Relaxed crystal structures

InIBr2 (C2/m), relaxed in optB86b-vdW:
{"group": "C2/m", "cell": {"a": 13.217, "b": 7.419, "c": 7.935, "beta": 125.19}, "sites": [["In", "4i", 0.1676, 0, 0.2402], ["I", "4i", 0.193, 0, 0.601], ["Br", "4g", 0, 0.251, 0], ["Br", "4i", 0.3352, 0, 0.1878]]}

Li3InBr6 (C2/m), relaxed in optB86b-vdW:
{"group": "C2/m", "cell": {"a": 6.795, "b": 11.728, "c": 6.741, "beta": 110.67}, "sites": [["In", "2a", 0, 0, 0], ["Li", "4h", 0, 0.1507, 0.5], ["Li", "2d", 0, 0.5, 0.5], ["Br", "4i", 0.7539, 0, 0.2379], ["Br", "8j", 0.2424, 0.1604, 0.2638]]}

In2ZrBr6 (Fm-3m), relaxed in optB86b-vdW:
{"group": "Fm-3m", "cell": {"a": 10.441}, "sites": [["Zr", "4a", 0, 0, 0], ["In", "8c", 0.25, 0.25, 0.25], ["Br", "24e", 0.2511, 0, 0]]}

Cs2AgInBr6 (Fm-3m), relaxed in optB86b-vdW:
{"group": "Fm-3m", "cell": {"a": 11}, "sites": [["In", "4a", 0, 0, 0], ["Ag", "4b", 0.5, 0.5, 0.5], ["Cs", "8c", 0.25, 0.25, 0.25], ["Br", "24e", 0.2462, 0, 0]]}

In2SiBr6 (Fm-3m), relaxed in optB86b-vdW:
{"group": "Fm-3m", "cell": {"a": 10.081}, "sites": [["Si", "4a", 0, 0, 0], ["In", "8c", 0.25, 0.25, 0.25], ["Br", "24e", 0.2404, 0, 0]]}

Na2SiBr6 (Fm-3m), relaxed in optB86b-vdW:
{"group": "Fm-3m", "cell": {"a": 10.028}, "sites": [["Si", "4a", 0, 0, 0], ["Na", "8c", 0.25, 0.25, 0.25], ["Br", "24e", 0.2405, 0, 0]]}

LaInBr4 (I41/amd), relaxed in optB86b-vdW:
{"group": "I4_1/amd", "origin": 2, "cell": {"a": 7.448, "c": 14.414}, "sites": [["La", "4a", 0, 0.75, 0.125], ["In", "4b", 0, 0.25, 0.375], ["Br", "16f", 0.2294, 0, 0]]}

YInBr4 (I41/a), relaxed in optB86b-vdW:
{"group": "I4_1/a", "origin": 1, "cell": {"a": 7.392, "c": 15.072}, "sites": [["Y", "4a", 0, 0, 0], ["In", "4b", 0, 0, 0.5], ["Br", "16f", 0.2365, 0.1976, 0.0971]]}

NaYBr4 (I41/a), relaxed in optB86b-vdW:
{"group": "I4_1/a", "origin": 1, "cell": {"a": 7.128, "c": 13.844}, "sites": [["Y", "4a", 0, 0, 0], ["Na", "4b", 0, 0, 0.5], ["Br", "16f", 0.2067, 0.3103, 0.0839]]}

BiInBr4 (I41/a), relaxed in optB86b-vdW:
{"group": "I4_1/a", "origin": 1, "cell": {"a": 7.449, "c": 15.608}, "sites": [["Bi", "4a", 0, 0, 0], ["In", "4b", 0, 0, 0.5], ["Br", "16f", 0.2484, 0.1936, 0.0961]]}

LaInBr4 (Pmc21), relaxed in optB86b-vdW:
{"group": "Pmc2_1", "cell": {"a": 4.787, "b": 9.734, "c": 7.937}, "sites": [["La", "2a", 0, 0.8546, 0.25], ["In", "2b", 0.5, 0.3744, 0.2782], ["Br", "2a", 0, 0.1494, 0.1456], ["Br", "2a", 0, 0.5953, 0.0537], ["Br", "2b", 0.5, 0.2985, 0.8728], ["Br", "2b", 0.5, 0.9084, -0.0012]]}

LaInBr4 (P2/c), relaxed in optB86b-vdW:
{"group": "P2/c", "cell": {"a": 8.192, "b": 7.133, "c": 7.152, "beta": 98.64}, "sites": [["La", "2e", 0, 0.2559, 0.25], ["In", "2f", 0.5, 0.8201, 0.25], ["Br", "4g", 0.2103, 0.5514, 0.0836], ["Br", "4g", 0.2015, 0.0601, 0.9698]]}
